Relaxed surfaces of CsNi4As7 (R-3)

Miller indices refer to the conventional cell with roughly a = 10.6 Å, c = 26.8 Å. A slab's termination, or an adsorbate's site, needn't be the most stable one. Unless it was free, the lattice is the bulk crystal's, which may come from another functional.

A (0001) slab (42 As, 6 Cs and 24 Ni atoms), relaxed in r2SCAN with the first 36 atoms held:
72
Lattice="10.9251 0 0 -5.4626 9.4614 0 0 0 33.8311" pbc="T T F"
As 5.463 3.154 12.723
Ni 3.457 1.654 13.195
Ni 7.764 2.166 13.195
Ni 5.167 5.641 13.195
As 1.848 3.237 14.024
As -1.956 4.056 14.025
As 2.928 5.74 14.025
As -3.583 6.243 14.024
As -0.972 9.128 14.025
As 1.735 9.443 14.024
Cs 0 0 14.088
Ni 5.65 1.624 14.756
Ni 4.044 3.756 14.756
Ni 6.694 4.081 14.756
As 3.409 1.607 15.596
As 7.828 2.149 15.596
As 5.15 5.705 15.596
As 5.463 3.154 16.575
Cs 0 6.308 17.256
As 0 0 17.938
As 8.559 1.005 18.916
As 2.053 1.546 18.916
As 5.775 6.91 18.916
Ni -0.187 1.53 19.756
Ni 4.231 8.534 19.756
Ni -4.044 8.859 19.756
Cs 5.463 3.154 20.425
As -1.735 3.172 20.488
As 0.972 3.488 20.487
As 3.583 6.373 20.488
As -2.928 6.876 20.487
As 1.956 8.56 20.487
As -1.848 9.378 20.488
Ni 8.624 0.987 21.318
Ni 2.006 1.499 21.318
Ni 5.758 6.975 21.318
As 5.463 3.154 8.847
Cs 0 0 9.36
As 5.726 0.614 9.822
As 3.131 4.196 9.822
As 7.531 4.652 9.822
Ni 4.214 2.246 10.68
Ni 6.873 2.527 10.68
Ni 5.301 4.689 10.68
As 3.563 0.079 11.413
As 7.96 0.544 11.448
As 1.954 2.296 11.448
As 9.075 3.046 11.413
As 3.75 6.336 11.413
As 6.474 6.621 11.448
Cs 0 6.308 11.506
Ni 5.738 0.661 12.232
Ni 3.166 4.162 12.232
Ni 7.484 4.639 12.232
As 0 0 21.789
Ni -0.287 2.495 22.253
Ni 3.445 7.965 22.253
Ni -3.158 8.463 22.253
As 7.315 0.1 23.1
As 3.51 0.886 23.098
As 8.403 2.597 23.098
As 1.892 3.077 23.1
As 4.475 5.979 23.098
As 7.181 6.285 23.1
Cs 0 6.308 23.261
Ni 9.518 0.612 23.8
Ni 1.234 0.912 23.8
Ni 5.636 7.937 23.8
As -0.289 2.534 24.668
As 3.412 7.944 24.668
As -3.123 8.445 24.668
As 0 0 25.644

A (10-11) slab (42 As, 6 Cs and 24 Ni atoms), relaxed in r2SCAN with the first 35 atoms held:
72
Lattice="10.9251 0 0 -5.4626 9.5992 0 0 0 33.1381" pbc="T T F"
As 0 0 12.658
As 2.366 3.044 12.663
As 3.097 6.555 12.653
As 8.872 3.222 13.175
As -1.848 8.397 13.164
Ni 2.302 0.77 13.436
Ni 0.187 2.423 13.435
Ni 8.919 0.938 13.919
As 5.463 5.961 13.924
Ni -4.044 7.877 13.895
As 1.956 8.665 13.938
Ni 4.231 7.983 14.202
Ni 0.296 0.372 15.162
As 1.735 2.271 15.227
Cs 5.463 2.325 15.188
As -0.972 2.376 15.524
As -2.928 9.219 15.528
As 5.775 7.724 16.012
As 3.583 9.385 16.003
Cs 0 6.354 17.126
As 7.342 3.323 18.249
As 5.15 4.984 18.24
As 6.435 0.733 18.728
As 2.928 3.489 18.724
As 3.727 0.837 19.026
Cs 0 0.783 19.064
Ni 5.167 2.737 19.09
Ni 6.694 4.724 20.051
Ni 7.468 2.17 20.333
As -1.956 4.042 20.315
As 5.463 6.746 20.329
Ni 4.044 4.831 20.357
Ni 5.275 0.686 20.818
Ni 3.161 2.339 20.817
As 1.848 4.31 21.088
As 1.86 0.218 9.274
As -0.301 1.912 9.297
As 6.449 7.299 9.744
As 8.386 0.39 9.773
As 3.728 7.36 10.061
Ni 5.16 9.26 10.137
Cs -0.033 7.289 10.22
Cs 5.474 3.753 10.299
Ni 1.24 1.62 11.102
As 3.498 0.904 11.386
Ni 9.497 1.728 11.406
As -0.005 3.633 11.38
Ni -3.468 8.673 11.391
Ni 5.274 7.185 11.857
Ni 3.162 8.821 11.865
As -3.409 6.403 12.135
As 7.316 1.171 12.166
As 2.06 9.489 21.092
As 3.084 0.072 21.602
As 5.459 3.107 21.598
As -3.102 6.155 21.618
As 9.077 1.907 22.118
As 3.414 6.326 22.127
Ni 7.767 3.881 22.362
Ni 5.647 5.527 22.366
Ni 6.875 1.389 22.827
Ni 3.452 4.043 22.838
As 1.953 2.173 22.883
As -0.004 9.078 22.871
Ni 4.222 1.496 23.13
Ni 5.75 3.466 24.076
Cs 0.057 5.393 24.145
As 7.189 5.358 24.172
As 7.984 2.732 24.468
As 4.48 5.458 24.472
As 5.753 1.231 24.947
As 3.595 2.914 24.952
